Relaxed structures: P63/mcm Zr5Al3C(0001) on P63/mmc Mg(0001)

1 cell of Zr5Al3C(0001) on 7 of Mg(0001), with [11-20] along [5-4-10]; the film is strained by +0.2% and +0.2% in the plane and −0.2% along its normal. The learned potential PET-MAD placed the film on the substrate, for up to three pairs of terminations. DFT then relaxed up to 6 Å on each side of the interface, with the rest of the substrate held and the rest of the film rigid, and the same atoms of each slab alone.

The interface (15 Al, 5 C, 35 Mg and 25 Zr atoms), relaxed in r2SCAN+rVV10:
80
Lattice="-1.5709 8.1625 0 -6.2835 -5.4417 0 0 0 38.4" pbc="T T F"
Mg -6.283 -1.814 6.606
Mg -3.142 -1.814 6.606
Mg -4.713 0.907 6.606
Mg -1.571 0.907 6.606
Mg -6.283 3.628 6.606
Mg -3.142 3.628 6.606
Mg -1.571 6.349 6.606
Mg -6.282 -3.629 9.222
Mg -4.711 -0.908 9.222
Mg -1.57 -0.908 9.222
Mg -6.282 1.813 9.222
Mg -3.14 1.813 9.222
Mg -4.711 4.534 9.222
Mg -1.57 4.534 9.222
Mg -6.284 -1.814 11.819
Mg -3.142 -1.814 11.819
Mg -4.713 0.907 11.819
Mg -1.571 0.907 11.819
Mg -6.284 3.628 11.819
Mg -3.142 3.628 11.819
Mg -1.571 6.349 11.819
Mg -1.589 -0.916 14.334
Mg -1.583 4.535 14.339
Mg -4.723 4.551 14.337
Mg -6.31 -3.626 14.396
Mg -4.737 -0.889 14.45
Mg -6.273 1.818 14.416
Mg -3.164 1.79 14.43
Mg -3.125 -1.884 16.902
Mg -3.09 3.647 16.872
Mg -6.276 3.656 16.938
Mg -1.608 6.345 16.871
Mg -6.329 -1.892 16.996
Mg -1.507 0.857 16.968
Mg -4.71 0.888 17.57
Al -4.711 -1.561 19.349
Al -6.878 2.134 19.281
Al -2.558 2.171 19.285
Zr -1.921 -0.84 19.533
Zr -4.59 4.214 19.51
Zr -1.36 4.81 19.52
Zr -6.29 -3.644 20.408
Zr -4.708 0.952 20.675
C -3.155 5.447 20.651
Al -6.255 -1.132 22.047
Al -2.177 0.599 22.091
Al -5.72 3.283 22.088
Zr -3.354 -2.089 22.165
Zr -2.791 3.585 22.153
Zr -1.707 6.677 22.152
Zr -6.293 -3.601 23.512
Zr -4.728 0.894 23.506
C -3.139 5.446 23.488
Al -4.721 -1.628 24.931
Zr -1.927 -0.889 24.931
Al -6.912 2.189 24.93
Al -2.51 2.179 24.932
Zr -4.548 4.229 24.93
Zr -1.386 4.842 24.93
Zr -6.286 -3.622 26.333
Zr -4.714 0.914 26.332
C -3.143 5.448 26.332
Zr -3.34 -2.103 27.715
Al -6.259 -1.09 27.7
Al -2.208 0.574 27.7
Al -5.679 3.257 27.697
Zr -2.79 3.608 27.717
Zr -1.728 6.673 27.716
Zr -6.294 -3.624 29.126
Zr -4.715 0.922 29.125
C -3.144 5.448 29.291
Zr -1.966 -0.689 30.41
Zr -4.707 4.097 30.405
Zr -1.195 4.773 30.407
Al -4.737 -1.617 30.455
Al -6.902 2.199 30.479
Al -2.514 2.163 30.491
C -3.146 5.448 30.828
Zr -6.279 -3.609 31.845
Zr -4.732 0.902 31.844

The strained slab of P63/mcm Zr5Al3C(0001) alone (15 Al, 5 C and 25 Zr atoms), relaxed in r2SCAN+rVV10:
45
Lattice="-1.5709 8.1625 0 -6.2835 -5.4417 0 0 0 25.6" pbc="T T F"
Al -6.917 2.18 6.515
Al -2.522 2.161 6.529
Al -4.735 -1.63 6.559
Zr -1.937 -0.858 6.698
Zr -4.586 4.192 6.7
Zr -1.328 4.806 6.699
Zr -6.3 -3.643 7.737
Zr -4.731 0.92 7.737
C -3.143 5.436 7.804
Al -6.242 -1.109 9.243
Al -2.219 0.578 9.248
Al -5.694 3.239 9.256
Zr -2.785 3.592 9.348
Zr -1.721 6.664 9.346
Zr -3.346 -2.112 9.354
Zr -6.291 -3.63 10.697
Zr -4.717 0.901 10.7
C -3.138 5.435 10.679
Al -4.727 -1.637 12.128
Zr -1.934 -0.898 12.128
Al -6.919 2.18 12.127
Al -2.517 2.17 12.129
Zr -4.554 4.22 12.127
Zr -1.393 4.832 12.127
Zr -6.293 -3.632 13.53
Zr -4.721 0.905 13.529
C -3.149 5.438 13.529
Zr -3.347 -2.113 14.912
Al -6.265 -1.1 14.896
Al -2.215 0.564 14.897
Al -5.685 3.247 14.894
Zr -2.797 3.598 14.914
Zr -1.735 6.663 14.913
Zr -6.3 -3.634 16.323
Zr -4.721 0.912 16.322
C -3.15 5.438 16.488
Zr -1.973 -0.699 17.606
Zr -4.713 4.087 17.602
Zr -1.202 4.764 17.603
Al -4.743 -1.627 17.652
Al -6.909 2.189 17.675
Al -2.521 2.153 17.688
C -3.152 5.438 18.024
Zr -6.286 -3.619 19.042
Zr -4.739 0.893 19.041

The interface (15 Al, 5 C, 35 Mg and 25 Zr atoms), relaxed in r2SCAN+rVV10:
80
Lattice="-1.5709 8.1625 0 -6.2835 -5.4417 0 0 0 38.4" pbc="T T F"
Mg -6.283 -1.814 6.751
Mg -3.142 -1.814 6.751
Mg -4.713 0.907 6.751
Mg -1.571 0.907 6.751
Mg -6.283 3.628 6.751
Mg -3.142 3.628 6.751
Mg -1.571 6.349 6.751
Mg -6.282 -3.629 9.367
Mg -4.711 -0.908 9.367
Mg -1.57 -0.908 9.367
Mg -6.282 1.813 9.367
Mg -3.14 1.813 9.367
Mg -4.711 4.534 9.367
Mg -1.57 4.534 9.367
Mg -6.284 -1.814 11.964
Mg -3.142 -1.814 11.964
Mg -4.713 0.907 11.964
Mg -1.571 0.907 11.964
Mg -6.284 3.628 11.964
Mg -3.142 3.628 11.964
Mg -1.571 6.349 11.964
Mg -1.448 -0.826 14.347
Mg -4.734 4.373 14.35
Mg -4.859 -0.807 14.363
Mg -6.244 -3.569 14.799
Mg -3.147 1.745 14.765
Mg -1.67 4.581 14.813
Mg -6.306 1.82 15.026
Mg -3.144 -1.835 16.355
Mg -5.9 -1.559 17.241
Mg -1.567 0.45 17.229
Mg -3.573 3.816 17.237
Mg -4.513 1.082 18
Mg -6.555 3.735 17.982
Mg -1.542 6.075 17.978
Zr -3.16 -1.8 19.15
C -6.312 1.831 19.185
Zr -1.579 2.706 19.155
Zr -5.953 -0.03 20.533
Zr -4.885 3.027 20.529
Zr -1.768 7.863 20.521
Al -5.358 -3.027 20.598
Al -3.123 0.707 20.595
Al -2.568 5.043 20.59
Zr -3.148 -1.82 21.927
C -6.289 1.807 21.947
Zr -1.583 2.718 21.908
Al -5.659 -1.466 23.327
Al -1.579 0.182 23.338
Zr -4.548 1.206 23.34
Zr -6.635 3.62 23.336
Al -3.765 3.987 23.327
Zr -1.397 6.042 23.34
Zr -3.149 -1.817 24.753
C -6.29 1.811 24.754
Zr -1.577 2.716 24.754
Al -5.344 -3.082 26.155
Zr -5.94 -0.016 26.154
Al -3.144 0.716 26.156
Zr -4.883 3.025 26.155
Al -2.525 5.074 26.154
Zr -1.762 7.863 26.156
Zr -3.147 -1.818 27.56
C -6.287 1.809 27.573
Zr -1.576 2.718 27.555
Zr -4.533 1.203 28.932
Zr -6.637 3.635 28.929
Zr -1.409 6.037 28.929
Al -5.649 -1.529 29.061
Al -1.645 0.205 29.06
Al -3.719 4.035 29.059
C -6.289 1.814 30.457
Zr -3.145 -1.815 30.556
Zr -1.579 2.717 30.561
Zr -5.928 -0.064 31.591
Zr -4.841 3.069 31.594
Zr -1.816 7.882 31.593
Al -5.344 -3.097 31.707
Al -3.162 0.726 31.718
Al -2.509 5.087 31.714

The strained slab of P63/mcm Zr5Al3C(0001) alone (15 Al, 5 C and 25 Zr atoms), relaxed in r2SCAN+rVV10:
45
Lattice="-1.5709 8.1625 0 -6.2835 -5.4417 0 0 0 25.6" pbc="T T F"
Zr -3.172 -1.81 6.544
Zr -1.586 2.722 6.544
C -6.326 1.826 7.6
Al -3.152 0.724 7.812
Al -5.364 -3.049 7.886
Al -2.551 5.061 7.852
Zr -5.909 -0.19 8.045
Zr -0.419 -0.221 8.051
Zr -4.751 3.15 8.051
C -6.317 1.821 9.142
Zr -3.148 -1.81 9.235
Zr -1.599 2.719 9.237
Al -5.661 -1.472 10.704
Al -1.598 0.184 10.733
Zr -4.528 1.197 10.694
Zr -6.648 3.645 10.699
Al -3.771 3.995 10.719
Zr -1.424 6.03 10.694
Zr -3.154 -1.818 12.075
C -6.295 1.81 12.076
Zr -1.583 2.716 12.077
Al -5.349 -3.083 13.478
Zr -5.945 -0.017 13.477
Al -3.15 0.715 13.478
Zr -4.888 3.025 13.477
Al -2.53 5.074 13.476
Zr -1.767 7.862 13.478
Zr -3.152 -1.819 14.883
C -6.292 1.809 14.895
Zr -1.581 2.718 14.878
Zr -4.538 1.202 16.254
Zr -6.642 3.634 16.252
Zr -1.414 6.036 16.251
Al -5.654 -1.529 16.383
Al -1.65 0.205 16.383
Al -3.724 4.035 16.382
C -6.295 1.813 17.779
Zr -3.151 -1.816 17.878
Zr -1.585 2.716 17.884
Zr -5.934 -0.065 18.913
Zr -4.846 3.068 18.916
Zr -1.821 7.881 18.916
Al -5.349 -3.098 19.03
Al -3.167 0.725 19.04
Al -2.514 5.086 19.037
